Relaxed surfaces of Hf6Zr3O (Cmc21)

Miller indices refer to the conventional cell with roughly a = 9.7 Å, b = 16.7 Å, c = 5.1 Å. A slab's termination, or an adsorbate's site, needn't be the most stable one. Unless it was free, the lattice is the bulk crystal's, which may come from another functional.

A (331) slab (48 Hf, 8 O and 24 Zr atoms), relaxed in r2SCAN with the first 40 atoms held:
80
Lattice="9.6591 0 0 4.797 17.473 0 0 0 23.7985" pbc="T T F"
O 2.336 2.073 6.589
Hf 2.421 0.179 7.285
O 7.247 10.248 7.322
Hf 5.623 0.182 7.441
Zr 8.793 0.166 7.414
Zr 7.196 6.022 7.382
Hf 10.432 6.048 7.386
Hf 4.001 6.06 7.39
Zr 5.569 11.834 7.381
Hf 8.814 11.819 7.425
Hf 12.012 11.914 7.36
Zr 3.998 2.899 7.633
Hf 0.802 2.883 7.694
Zr 12.038 8.739 7.714
Hf 7.187 14.434 7.726
Zr 10.436 14.484 7.73
Hf 7.241 2.82 7.765
Hf 5.683 8.697 7.773
Hf 8.777 8.675 7.803
Hf 13.635 14.489 7.769
O 2.37 6.699 8.702
Hf 2.403 4.696 9.714
Hf 5.616 4.702 9.731
Zr 8.812 4.698 9.734
Hf 3.985 10.526 9.728
Hf 10.44 10.521 9.713
Zr 7.197 10.552 9.736
Zr 5.585 16.37 9.748
Hf 8.806 16.373 9.738
Hf 12.026 16.357 9.719
O 7.224 14.775 9.91
Hf 2.394 1.557 10.129
Zr 5.644 1.574 10.12
Hf 8.84 1.574 10.125
Zr 4.009 7.424 10.132
Hf 7.227 7.392 10.137
Hf 10.447 7.417 10.14
Hf 5.61 13.22 10.127
Hf 8.813 13.205 10.131
Zr 12.056 13.241 10.145
O 12.027 11.181 11.167
Hf 4.014 3.345 12.195
Zr 10.444 3.341 12.221
Hf 7.239 3.366 12.235
Hf 5.633 9.176 12.231
Zr 8.803 9.162 12.219
Hf 12.046 9.171 12.183
Zr 7.205 15.02 12.186
Hf 10.435 14.983 12.187
Hf 13.652 14.988 12.213
O 2.428 1.763 12.371
Hf 0.838 0.194 12.644
Hf 4.013 0.189 12.612
Zr 7.272 0.237 12.585
Hf 2.397 6.039 12.571
Zr 5.649 6.008 12.613
Hf 8.856 6.022 12.629
Hf 7.24 11.851 12.639
Hf 10.445 11.887 12.643
Zr 4.004 11.865 12.651
O 12.036 15.674 13.58
Hf 5.676 2.07 14.511
Hf 3.978 7.875 14.506
Zr 2.426 2.091 14.631
Hf 8.816 2.062 14.555
Hf 7.199 7.934 14.578
Zr 10.494 7.867 14.577
Hf 12.061 13.689 14.575
Hf 5.616 13.789 14.551
Zr 8.796 13.777 14.581
Hf 4.022 4.716 14.887
Hf 10.483 4.724 14.915
Hf 12.038 10.498 14.927
Hf 8.85 10.551 14.92
Hf 10.452 16.383 14.922
Zr 7.273 4.694 15.003
O 2.449 6.249 14.963
Zr 5.637 10.543 14.992
Hf 7.236 16.375 14.987
Zr 13.638 16.37 15.003

A (331) slab (48 Hf, 8 O and 24 Zr atoms), relaxed in r2SCAN with the first 40 atoms held:
80
Lattice="9.6591 0 0 4.797 17.473 0 0 0 23.7985" pbc="T T F"
Zr 7.264 4.712 6.346
O 2.441 6.268 6.344
Hf 7.222 16.393 6.334
Zr 13.643 16.382 6.316
Hf 4.022 4.737 6.414
Hf 10.468 4.745 6.394
Hf 12.042 10.52 6.399
Zr 5.628 10.562 6.353
Hf 8.846 10.571 6.412
Hf 10.438 16.39 6.391
Zr 2.415 2.112 6.687
Zr 10.49 7.891 6.746
Zr 8.795 13.787 6.744
Hf 5.669 2.091 6.801
Hf 8.815 2.085 6.77
Hf 3.976 7.892 6.803
Hf 7.201 7.956 6.756
Hf 12.057 13.699 6.754
Hf 5.608 13.796 6.768
O 12.034 15.685 7.732
Hf 0.812 0.231 8.72
Hf 4.016 0.215 8.716
Zr 7.259 0.252 8.702
Hf 2.394 6.04 8.718
Zr 5.644 6.058 8.726
Hf 8.84 6.057 8.721
Zr 4.009 11.907 8.714
Hf 7.227 11.875 8.709
Hf 10.447 11.9 8.706
O 2.427 1.785 8.937
Hf 4.009 3.384 9.108
Hf 7.229 3.367 9.128
Zr 10.447 3.381 9.098
Hf 5.616 9.185 9.116
Zr 8.812 9.181 9.113
Hf 12.062 9.179 9.132
Zr 7.197 15.036 9.111
Hf 10.44 15.004 9.134
Hf 13.644 15.01 9.119
O 12.029 11.182 10.145
Hf 2.412 1.561 11.147
Zr 5.619 1.645 11.233
Hf 8.846 1.631 11.237
Zr 3.992 7.44 11.188
Hf 7.228 7.424 11.192
Hf 10.474 7.419 11.162
Hf 5.593 13.242 11.2
Hf 8.823 13.227 11.168
Zr 12.044 13.244 11.191
O 7.225 14.773 11.402
Hf 2.415 4.659 11.634
Hf 5.619 4.758 11.634
Zr 8.798 4.769 11.619
Hf 3.966 10.547 11.637
Hf 10.435 10.528 11.614
Zr 7.171 10.585 11.561
Zr 5.581 16.399 11.603
Hf 8.805 16.383 11.593
Hf 12.015 16.392 11.605
O 2.378 6.696 12.587
Hf 5.684 8.717 13.543
Hf 8.779 8.692 13.5
Hf 13.624 14.505 13.548
Hf 0.801 2.903 13.631
Hf 7.241 2.859 13.575
Zr 12.033 8.736 13.613
Hf 7.183 14.439 13.588
Zr 10.431 14.506 13.587
Zr 4.003 2.924 13.713
Hf 5.627 0.199 13.881
Zr 8.779 0.183 13.916
Hf 3.99 6.077 13.937
Hf 10.445 6.064 13.93
Zr 5.562 11.85 13.945
Hf 8.805 11.835 13.876
Hf 2.43 0.172 14.024
Zr 7.195 6.055 13.96
O 7.243 10.268 13.986
Hf 11.995 11.921 13.964
O 2.336 2.069 14.71

A (331) slab with H added as an adsorbate (1 H, 48 Hf, 8 O and 24 Zr atoms), relaxed in r2SCAN with the first 40 atoms held:
81
Lattice="9.6591 0 0 4.797 17.473 0 0 0 23.7985" pbc="T T F"
O 2.336 2.073 6.589
Hf 2.421 0.179 7.285
O 7.247 10.248 7.322
Hf 5.623 0.182 7.441
Zr 8.793 0.166 7.414
Zr 7.196 6.022 7.382
Hf 10.432 6.048 7.386
Hf 4.001 6.06 7.39
Zr 5.569 11.834 7.381
Hf 8.814 11.819 7.425
Hf 12.012 11.914 7.36
Zr 3.998 2.899 7.633
Hf 0.802 2.883 7.694
Zr 12.038 8.739 7.714
Hf 7.187 14.434 7.726
Zr 10.436 14.484 7.73
Hf 7.241 2.82 7.765
Hf 5.683 8.697 7.773
Hf 8.777 8.675 7.803
Hf 13.635 14.489 7.769
O 2.37 6.699 8.702
Hf 2.403 4.696 9.714
Hf 5.616 4.702 9.731
Zr 8.812 4.698 9.734
Hf 3.985 10.526 9.728
Hf 10.44 10.521 9.713
Zr 7.197 10.552 9.736
Zr 5.585 16.37 9.748
Hf 8.806 16.373 9.738
Hf 12.026 16.357 9.719
O 7.224 14.775 9.91
Hf 2.394 1.557 10.129
Zr 5.644 1.574 10.12
Hf 8.84 1.574 10.125
Zr 4.009 7.424 10.132
Hf 7.227 7.392 10.137
Hf 10.447 7.417 10.14
Hf 5.61 13.22 10.127
Hf 8.813 13.205 10.131
Zr 12.056 13.241 10.145
O 12.026 11.182 11.166
Hf 4.027 3.335 12.181
Hf 7.251 3.369 12.242
Zr 10.458 3.35 12.243
Hf 5.628 9.177 12.234
Zr 8.802 9.167 12.219
Hf 12.049 9.171 12.185
Zr 7.198 15.015 12.189
Hf 10.436 14.981 12.186
Hf 13.65 14.989 12.214
O 2.425 1.761 12.366
Hf 0.842 0.201 12.641
Hf 4.006 0.179 12.613
Zr 7.261 0.242 12.578
Hf 2.39 6.038 12.567
Zr 5.641 6.007 12.604
Hf 8.848 6.028 12.637
Zr 4.001 11.873 12.649
Hf 7.236 11.851 12.642
Hf 10.445 11.888 12.645
O 12.036 15.682 13.58
Hf 5.677 2.079 14.501
Hf 3.977 7.856 14.504
Zr 2.473 2.083 14.623
Hf 8.836 2.064 14.564
Hf 7.199 7.942 14.575
Zr 10.49 7.876 14.583
Hf 12.058 13.696 14.577
Hf 5.611 13.791 14.553
Zr 8.791 13.788 14.58
Hf 3.993 4.694 14.886
Hf 10.46 4.75 14.936
Hf 12.039 10.499 14.925
Hf 8.848 10.559 14.924
Hf 10.451 16.394 14.917
Zr 7.243 4.731 14.994
O 2.428 6.235 14.96
Zr 5.627 10.546 14.991
Hf 7.222 16.382 14.99
Zr 13.632 16.389 15.007
H 8.908 3.752 15.859

A (331) slab with H added as an adsorbate (1 H, 48 Hf, 8 O and 24 Zr atoms), relaxed in r2SCAN with the first 40 atoms held:
81
Lattice="9.6591 0 0 4.797 17.473 0 0 0 23.7985" pbc="T T F"
Zr 7.264 4.712 6.346
O 2.441 6.268 6.344
Hf 7.222 16.393 6.334
Zr 13.643 16.382 6.316
Hf 4.022 4.737 6.414
Hf 10.468 4.745 6.394
Hf 12.042 10.52 6.399
Zr 5.628 10.562 6.353
Hf 8.846 10.571 6.412
Hf 10.438 16.39 6.391
Zr 2.415 2.112 6.687
Zr 10.49 7.891 6.746
Zr 8.795 13.787 6.744
Hf 5.669 2.091 6.801
Hf 8.815 2.085 6.77
Hf 3.976 7.892 6.803
Hf 7.201 7.956 6.756
Hf 12.057 13.699 6.754
Hf 5.608 13.796 6.768
O 12.034 15.685 7.732
Hf 0.812 0.231 8.72
Hf 4.016 0.215 8.716
Zr 7.259 0.252 8.702
Hf 2.394 6.04 8.718
Zr 5.644 6.058 8.726
Hf 8.84 6.057 8.721
Zr 4.009 11.907 8.714
Hf 7.227 11.875 8.709
Hf 10.447 11.9 8.706
O 2.427 1.785 8.937
Hf 4.009 3.384 9.108
Hf 7.229 3.367 9.128
Zr 10.447 3.381 9.098
Hf 5.616 9.185 9.116
Zr 8.812 9.181 9.113
Hf 12.062 9.179 9.132
Zr 7.197 15.036 9.111
Hf 10.44 15.004 9.134
Hf 13.644 15.01 9.119
O 12.029 11.182 10.145
Hf 2.413 1.565 11.149
Zr 5.625 1.648 11.234
Hf 8.845 1.633 11.244
Zr 3.987 7.438 11.188
Hf 7.227 7.427 11.191
Hf 10.471 7.417 11.164
Hf 5.596 13.236 11.213
Hf 8.825 13.231 11.157
Zr 12.041 13.245 11.196
O 7.221 14.773 11.398
Hf 2.413 4.658 11.635
Hf 5.619 4.758 11.636
Zr 8.795 4.765 11.621
Hf 10.433 10.53 11.609
Hf 3.962 10.551 11.641
Zr 7.174 10.594 11.559
Zr 5.59 16.399 11.603
Hf 8.804 16.385 11.595
Hf 12.015 16.384 11.59
O 2.376 6.692 12.589
Hf 5.677 8.714 13.54
Hf 8.776 8.704 13.496
Hf 13.631 14.495 13.534
Hf 0.803 2.9 13.629
Hf 7.24 2.857 13.581
Zr 12.031 8.734 13.608
Hf 7.209 14.437 13.583
Zr 10.418 14.504 13.58
Zr 4.004 2.917 13.711
Hf 5.641 0.192 13.877
Zr 8.782 0.158 13.917
Hf 3.988 6.074 13.94
Hf 10.439 6.063 13.927
Hf 8.806 11.849 13.876
Hf 2.434 0.163 14.026
Zr 7.193 6.062 13.959
O 7.238 10.287 13.971
Zr 5.566 11.821 13.974
Hf 12.007 11.898 13.951
O 2.336 2.061 14.707
H 3.97 12.85 14.868

A (331) slab with H added as an adsorbate (1 H, 48 Hf, 8 O and 24 Zr atoms), relaxed in r2SCAN with the first 40 atoms held:
81
Lattice="9.6591 0 0 4.797 17.473 0 0 0 23.7985" pbc="T T F"
Zr 7.264 4.712 6.346
O 2.441 6.268 6.344
Hf 7.222 16.393 6.334
Zr 13.643 16.382 6.316
Hf 4.022 4.737 6.414
Hf 10.468 4.745 6.394
Hf 12.042 10.52 6.399
Zr 5.628 10.562 6.353
Hf 8.846 10.571 6.412
Hf 10.438 16.39 6.391
Zr 2.415 2.112 6.687
Zr 10.49 7.891 6.746
Zr 8.795 13.787 6.744
Hf 5.669 2.091 6.801
Hf 8.815 2.085 6.77
Hf 3.976 7.892 6.803
Hf 7.201 7.956 6.756
Hf 12.057 13.699 6.754
Hf 5.608 13.796 6.768
O 12.034 15.685 7.732
Hf 0.812 0.231 8.72
Hf 4.016 0.215 8.716
Zr 7.259 0.252 8.702
Hf 2.394 6.04 8.718
Zr 5.644 6.058 8.726
Hf 8.84 6.057 8.721
Zr 4.009 11.907 8.714
Hf 7.227 11.875 8.709
Hf 10.447 11.9 8.706
O 2.427 1.785 8.937
Hf 4.009 3.384 9.108
Hf 7.229 3.367 9.128
Zr 10.447 3.381 9.098
Hf 5.616 9.185 9.116
Zr 8.812 9.181 9.113
Hf 12.062 9.179 9.132
Zr 7.197 15.036 9.111
Hf 10.44 15.004 9.134
Hf 13.644 15.01 9.119
O 12.029 11.182 10.145
Hf 2.403 1.558 11.144
Hf 8.844 1.623 11.24
Zr 5.611 1.653 11.237
Zr 3.99 7.443 11.184
Hf 7.231 7.421 11.189
Hf 10.472 7.414 11.162
Hf 5.607 13.233 11.195
Hf 8.829 13.235 11.175
Zr 12.053 13.254 11.185
O 7.233 14.771 11.421
Hf 2.415 4.658 11.636
Hf 5.618 4.76 11.636
Zr 8.799 4.762 11.618
Hf 10.441 10.523 11.609
Hf 3.967 10.555 11.64
Zr 7.181 10.569 11.563
Zr 5.562 16.385 11.59
Hf 8.801 16.392 11.593
Hf 11.996 16.397 11.604
O 2.378 6.693 12.586
Hf 5.685 8.707 13.542
Hf 8.785 8.696 13.501
Hf 7.236 2.859 13.579
Hf 10.454 2.902 13.64
Zr 12.027 8.73 13.608
Hf 7.155 14.444 13.603
Hf 4.016 14.479 13.579
Zr 10.455 14.516 13.597
Zr 3.997 2.925 13.72
Hf 5.623 0.205 13.879
Zr 8.763 0.163 13.911
Hf 3.991 6.078 13.936
Hf 10.443 6.062 13.931
Hf 8.822 11.843 13.866
Hf 11.993 11.914 13.942
Hf 2.411 0.177 14.011
Zr 7.2 6.057 13.963
O 7.233 10.278 13.977
Zr 5.614 11.881 13.985
O 2.334 2.073 14.712
H 5.576 13.818 14.805

A (061) slab (48 Hf, 8 O and 24 Zr atoms), relaxed in r2SCAN with the first 40 atoms held:
80
Lattice="9.6915 0 0 -4.8458 17.4595 0 0 0 23.7598" pbc="T T F"
O 4.846 10.448 6.343
Zr 0 12.13 6.301
Hf 0 0.431 6.388
Hf 3.225 0.436 6.413
Hf 6.467 0.436 6.413
Hf -1.621 6.275 6.378
Hf 1.621 6.275 6.378
Hf 4.846 6.269 6.411
Zr -3.225 12.056 6.378
Zr 3.225 12.056 6.378
Hf 0 8.943 6.75
Hf 4.846 14.68 6.74
Zr 1.624 3.062 6.802
Zr 4.846 3.057 6.805
Zr 8.068 3.062 6.802
Hf 3.286 8.905 6.782
Hf 6.406 8.905 6.782
Hf -1.587 14.703 6.788
Hf 1.587 14.703 6.788
O 0 6.929 7.701
Hf 0 4.941 8.709
Hf 3.238 4.938 8.716
Hf 6.453 4.938 8.716
Hf -1.616 10.741 8.72
Hf 1.616 10.741 8.72
Hf 4.846 10.781 8.724
Zr -3.239 16.606 8.719
Zr 0 16.587 8.696
Zr 3.239 16.606 8.719
O 4.846 14.984 8.931
Hf 0 1.799 9.135
Hf 3.238 1.804 9.129
Hf 6.453 1.804 9.129
Zr 4.846 7.611 9.148
Hf -3.23 13.437 9.113
Hf 3.23 13.437 9.113
Hf 0 13.462 9.144
Zr -1.607 7.641 9.151
Zr 1.607 7.641 9.151
O 0 11.427 10.119
Zr 4.846 3.622 11.127
Zr 1.615 3.599 11.158
Zr 8.076 3.599 11.158
Hf 0 9.419 11.169
Hf 3.255 9.409 11.198
Hf 6.436 9.409 11.198
Hf -1.605 15.22 11.178
Hf 1.605 15.22 11.178
Hf 4.846 15.266 11.164
O 0 1.996 11.407
Hf 1.6 0.419 11.609
Hf 8.092 0.419 11.609
Hf 0 6.286 11.561
Hf 3.244 6.269 11.644
Hf 6.447 6.269 11.644
Zr -1.604 12.108 11.644
Zr 1.604 12.108 11.644
Zr 4.846 12.078 11.621
Hf 4.846 0.516 11.65
O 0 15.925 12.545
Zr -1.576 8.131 13.524
Zr 1.576 8.131 13.524
Hf 0 13.929 13.549
Hf -3.263 14.026 13.493
Hf 3.263 14.026 13.493
Hf 0 2.361 13.587
Zr 4.846 8.235 13.579
Hf 3.225 2.27 13.659
Hf 6.467 2.27 13.659
Hf 1.596 4.967 13.868
Hf 8.095 4.967 13.868
O 0 6.459 13.948
Hf 0 10.749 13.933
Hf 3.221 10.816 13.912
Hf 6.471 10.816 13.912
Zr -1.608 16.574 13.968
Zr 1.608 16.574 13.968
Zr 4.846 16.618 14.003
Hf 4.846 4.996 14.072
O 4.846 3.055 14.651

A (061) slab (48 Hf, 8 O and 24 Zr atoms), relaxed in r2SCAN with the first 40 atoms held:
80
Lattice="9.6915 0 0 -4.8458 17.4595 0 0 0 23.7598" pbc="T T F"
O 4.846 3.042 6.593
Hf 4.846 4.974 7.226
O 0 6.47 7.316
Hf 0 10.758 7.346
Zr -1.615 16.583 7.309
Zr 1.615 16.583 7.309
Zr 4.846 16.636 7.289
Hf 1.609 4.985 7.393
Hf 8.083 4.985 7.393
Hf 3.221 10.817 7.379
Hf 6.47 10.817 7.379
Hf 3.232 2.276 7.618
Hf 6.459 2.276 7.618
Hf 0 2.375 7.689
Zr 4.846 8.229 7.726
Hf 0 13.925 7.725
Zr -1.576 8.144 7.751
Zr 1.576 8.144 7.751
Hf -3.261 14.024 7.768
Hf 3.261 14.024 7.768
O 0 15.914 8.696
Hf 1.616 0.464 9.702
Hf 4.846 0.489 9.67
Hf 8.075 0.464 9.702
Hf 0 6.285 9.679
Hf 3.238 6.29 9.685
Hf 6.453 6.29 9.685
Zr -1.607 12.127 9.663
Zr 1.607 12.127 9.663
Zr 4.846 12.098 9.666
O 0 2.012 9.883
Zr 1.607 3.633 10.095
Zr 4.846 3.614 10.119
Zr 8.084 3.633 10.095
Hf 0 9.428 10.105
Hf 3.238 9.425 10.098
Hf 6.453 9.425 10.098
Hf -1.616 15.228 10.094
Hf 1.616 15.228 10.094
Hf 4.846 15.268 10.091
O 0 11.428 11.168
Hf 0 1.802 12.13
Zr -1.587 7.644 12.113
Zr 1.587 7.644 12.113
Zr 4.846 7.646 12.116
Hf 3.226 1.846 12.17
Hf 6.466 1.846 12.17
Hf -3.219 13.456 12.158
Hf 0 13.46 12.163
Hf 3.219 13.456 12.158
O 4.846 14.977 12.336
Hf 4.846 10.808 12.522
Hf 0 4.938 12.553
Hf 3.241 4.99 12.589
Hf 6.45 4.99 12.589
Hf -1.616 10.768 12.592
Hf 1.616 10.768 12.592
Zr -3.245 16.623 12.582
Zr 0 16.63 12.6
Zr 3.245 16.623 12.582
O 0 6.935 13.575
Zr 1.62 3.083 14.48
Zr 4.846 3.087 14.481
Zr 8.072 3.083 14.48
Hf 0 8.95 14.535
Hf 3.288 8.922 14.484
Hf 6.404 8.922 14.484
Hf -1.585 14.722 14.492
Hf 1.585 14.722 14.492
Hf 4.846 14.688 14.533
Hf 0 0.445 14.889
Hf 3.225 0.461 14.876
Hf 6.466 0.461 14.876
Hf -1.613 6.288 14.896
Hf 1.613 6.288 14.896
Hf 4.846 6.301 14.873
O 4.846 10.463 14.92
Zr -3.23 12.071 14.896
Zr 3.23 12.071 14.896
Zr 0 12.144 14.997

A (061) slab with H added as an adsorbate (1 H, 48 Hf, 8 O and 24 Zr atoms), relaxed in r2SCAN with the first 40 atoms held:
81
Lattice="9.6915 0 0 -4.8458 17.4595 0 0 0 23.7598" pbc="T T F"
O 4.846 3.042 6.593
Hf 4.846 4.974 7.226
O 0 6.47 7.316
Hf 0 10.758 7.346
Zr -1.615 16.583 7.309
Zr 1.615 16.583 7.309
Zr 4.846 16.636 7.289
Hf 1.609 4.985 7.393
Hf 8.083 4.985 7.393
Hf 3.221 10.817 7.379
Hf 6.47 10.817 7.379
Hf 3.232 2.276 7.618
Hf 6.459 2.276 7.618
Hf 0 2.375 7.689
Zr 4.846 8.229 7.726
Hf 0 13.925 7.725
Zr -1.576 8.144 7.751
Zr 1.576 8.144 7.751
Hf -3.261 14.024 7.768
Hf 3.261 14.024 7.768
O 0 15.914 8.696
Hf 1.616 0.464 9.702
Hf 4.846 0.489 9.67
Hf 8.075 0.464 9.702
Hf 0 6.285 9.679
Hf 3.238 6.29 9.685
Hf 6.453 6.29 9.685
Zr -1.607 12.127 9.663
Zr 1.607 12.127 9.663
Zr 4.846 12.098 9.666
O 0 2.012 9.883
Zr 1.607 3.633 10.095
Zr 4.846 3.614 10.119
Zr 8.084 3.633 10.095
Hf 0 9.428 10.105
Hf 3.238 9.425 10.098
Hf 6.453 9.425 10.098
Hf -1.616 15.228 10.094
Hf 1.616 15.228 10.094
Hf 4.846 15.268 10.091
O 0.001 11.427 11.165
Hf 0.001 1.804 12.133
Zr -1.583 7.64 12.112
Zr 1.589 7.641 12.113
Zr 4.846 7.649 12.115
Hf 3.215 13.458 12.148
Hf 3.229 1.848 12.176
Hf 6.461 1.849 12.17
Hf -3.224 13.449 12.178
Hf -0.002 13.461 12.164
O 4.849 14.975 12.335
Hf 4.849 10.814 12.52
Hf 0.003 4.935 12.554
Hf 3.246 4.986 12.591
Hf 6.45 4.989 12.591
Hf -1.61 10.771 12.594
Hf 1.618 10.77 12.587
Zr -3.255 16.622 12.586
Zr -0.001 16.624 12.586
Zr 3.246 16.625 12.586
O 0.003 6.929 13.574
Zr 1.617 3.077 14.478
Zr 4.847 3.085 14.486
Zr 8.071 3.078 14.476
Hf 0.003 8.942 14.534
Hf 3.288 8.932 14.477
Hf 6.411 8.919 14.484
Hf -1.595 14.71 14.491
Hf 1.589 14.716 14.49
Hf 4.806 14.694 14.532
Hf -0.001 0.435 14.892
Hf 3.225 0.436 14.873
Hf 6.455 0.454 14.873
Hf -1.609 6.285 14.899
Hf 1.62 6.285 14.894
Hf 4.849 6.308 14.873
O 4.853 10.481 14.906
Zr -3.222 12.046 14.926
Zr 3.239 12.086 14.9
Zr -0.004 12.115 14.975
H -1.67 13.105 15.866

A (061) slab with H added as an adsorbate (1 H, 48 Hf, 8 O and 24 Zr atoms), relaxed in r2SCAN with the first 40 atoms held:
81
Lattice="9.6915 0 0 -4.8458 17.4595 0 0 0 23.7598" pbc="T T F"
O 4.846 10.448 6.343
Zr 0 12.13 6.301
Hf 0 0.431 6.388
Hf 3.225 0.436 6.413
Hf 6.467 0.436 6.413
Hf -1.621 6.275 6.378
Hf 1.621 6.275 6.378
Hf 4.846 6.269 6.411
Zr -3.225 12.056 6.378
Zr 3.225 12.056 6.378
Hf 0 8.943 6.75
Hf 4.846 14.68 6.74
Zr 1.624 3.062 6.802
Zr 4.846 3.057 6.805
Zr 8.068 3.062 6.802
Hf 3.286 8.905 6.782
Hf 6.406 8.905 6.782
Hf -1.587 14.703 6.788
Hf 1.587 14.703 6.788
O 0 6.929 7.701
Hf 0 4.941 8.709
Hf 3.238 4.938 8.716
Hf 6.453 4.938 8.716
Hf -1.616 10.741 8.72
Hf 1.616 10.741 8.72
Hf 4.846 10.781 8.724
Zr -3.239 16.606 8.719
Zr 0 16.587 8.696
Zr 3.239 16.606 8.719
O 4.846 14.984 8.931
Hf 0 1.799 9.135
Hf 3.238 1.804 9.129
Hf 6.453 1.804 9.129
Zr 4.846 7.611 9.148
Hf -3.23 13.437 9.113
Hf 3.23 13.437 9.113
Hf 0 13.462 9.144
Zr -1.607 7.641 9.151
Zr 1.607 7.641 9.151
O 0 11.427 10.119
Zr 4.846 3.613 11.127
Zr 1.615 3.6 11.159
Zr 8.077 3.6 11.159
Hf 0 9.425 11.166
Hf 3.244 9.414 11.199
Hf 6.447 9.414 11.199
Hf -1.605 15.224 11.181
Hf 1.605 15.224 11.181
Hf 4.846 15.263 11.167
O 0 1.996 11.408
Hf 1.599 0.419 11.611
Hf 8.093 0.419 11.611
Hf 0 6.296 11.56
Hf 3.246 6.268 11.64
Hf 6.446 6.268 11.64
Zr -1.601 12.117 11.637
Zr 1.601 12.117 11.637
Zr 4.846 12.067 11.633
Hf 4.846 0.519 11.654
O 0 15.926 12.552
Zr -1.569 8.143 13.525
Zr 1.569 8.143 13.525
Hf -3.259 14.023 13.495
Hf 3.259 14.023 13.495
Hf 0 2.362 13.59
Zr 4.846 8.23 13.564
Hf 0 13.932 13.554
Hf 3.224 2.276 13.656
Hf 6.468 2.276 13.656
Hf 1.592 4.976 13.866
Hf 8.099 4.976 13.866
Hf 0 10.76 13.939
Hf 3.218 10.838 13.925
Hf 6.473 10.838 13.925
O 0 6.472 13.951
Zr -1.609 16.583 13.971
Zr 1.609 16.583 13.971
Zr 4.846 16.619 14.008
Hf 4.846 5.028 14.063
O 4.846 3.077 14.627
H 4.846 9.975 14.906
